Relaxed crystal structures

Cs2MnRhH6 (C2/m), relaxed in r2SCAN:
{"group": "C2/m", "cell": {"a": 11.208, "b": 6.318, "c": 5.077, "beta": 93.88}, "sites": [["Cs", "4i", 0.3314, 0, 0.7341], ["Mn", "2a", 0, 0, 0], ["Rh", "2c", 0, 0, 0.5], ["H", "4i", 0.1202, 0, 0.2753], ["H", "8j", 0.0626, 0.1858, 0.7069]]}

Cs2RhPdH6 (Fm-3m), relaxed in r2SCAN:
{"group": "Fm-3m", "cell": {"a": 8.296}, "sites": [["Cs", "8c", 0.25, 0.25, 0.25], ["Rh", "4a", 0, 0, 0], ["Pd", "4b", 0.5, 0.5, 0.5], ["H", "24e", 0.2086, 0, 0]]}

Cs2RuH6Te (P-3m1), relaxed in r2SCAN:
{"group": "P-3m1", "cell": {"a": 6.425, "c": 5.76}, "sites": [["Cs", "2d", "1/3", "2/3", 0.1512], ["Te", "1a", 0, 0, 0], ["Ru", "1b", 0, 0, 0.5], ["H", "6i", 0.1474, 0.8526, 0.5138]]}

Cs2RuAsH6 (P-3m1), relaxed in r2SCAN:
{"group": "P-3m1", "cell": {"a": 6.28, "c": 5.167}, "sites": [["Cs", "2d", "1/3", "2/3", 0.0915], ["As", "1a", 0, 0, 0], ["Ru", "1b", 0, 0, 0.5], ["H", "6i", 0.1514, 0.8486, 0.5208]]}

Cs2RuAsH6 (Imm2), relaxed in r2SCAN:
{"group": "Imm2", "cell": {"a": 19.899, "b": 6.241, "c": 5.725}, "sites": [["Cs", "4c", 0.4022, 0, 0.1047], ["Cs", "4c", 0.2519, 0, 0.638], ["Ru", "4c", 0.1083, 0, 0.1325], ["As", "4d", 0, 0.183, -0.029], ["H", "4c", 0.0625, 0, 0.388], ["H", "4c", 0.1292, 0, 0.8559], ["H", "4c", 0.1056, 0, 0.4338], ["H", "4c", 0.1918, 0, 0.1718], ["H", "8e", 0.127, 0.2594, 0.1357]]}

Cs2RuH6Te (Cm), relaxed in r2SCAN:
{"group": "Cm", "cell": {"a": 11.935, "b": 7.26, "c": 7.45, "beta": 135.73}, "sites": [["Cs", "2a", 0.245, 0, 0.725], ["Cs", "2a", 0.7382, 0, 0.1114], ["Ru", "2a", 0.0351, 0, -0.0019], ["Te", "2a", 0.3455, 0, 0.3417], ["H", "2a", 0.8399, 0, 0.7918], ["H", "2a", -0.0197, 0, 0.7265], ["H", "4b", -0.0155, 0.2024, 0.8668], ["H", "4b", 0.0055, 0.1367, 0.1371]]}

Cs2RhAsH6 (P-3m1), relaxed in r2SCAN:
{"group": "P-3m1", "cell": {"a": 6.217, "c": 5.711}, "sites": [["Cs", "2d", "1/3", "2/3", 0.2587], ["As", "1a", 0, 0, 0], ["Rh", "1b", 0, 0, 0.5], ["H", "6i", 0.1238, 0.8762, 0.6763]]}

Cs2RuRhH6 (P-3m1), relaxed in r2SCAN:
{"group": "P-3m1", "cell": {"a": 6.234, "c": 5.134}, "sites": [["Cs", "2d", "1/3", "2/3", 0.2453], ["Ru", "1a", 0, 0, 0], ["Rh", "1b", 0, 0, 0.5], ["H", "6i", 0.1158, 0.8842, 0.7466]]}

Cs2RuH6Te (Imm2), relaxed in r2SCAN:
{"group": "Imm2", "cell": {"a": 4.906, "b": 11.026, "c": 7.346}, "sites": [["Cs", "4d", 0, 0.1922, 0], ["Ru", "2a", 0, 0, 0.4842], ["H", "4c", 0.2008, 0, 0.3094], ["H", "4d", 0, 0.0934, 0.6514], ["H", "4d", 0, 0.1454, 0.4268], ["Te", "2b", 0, 0.5, 0.1728]]}
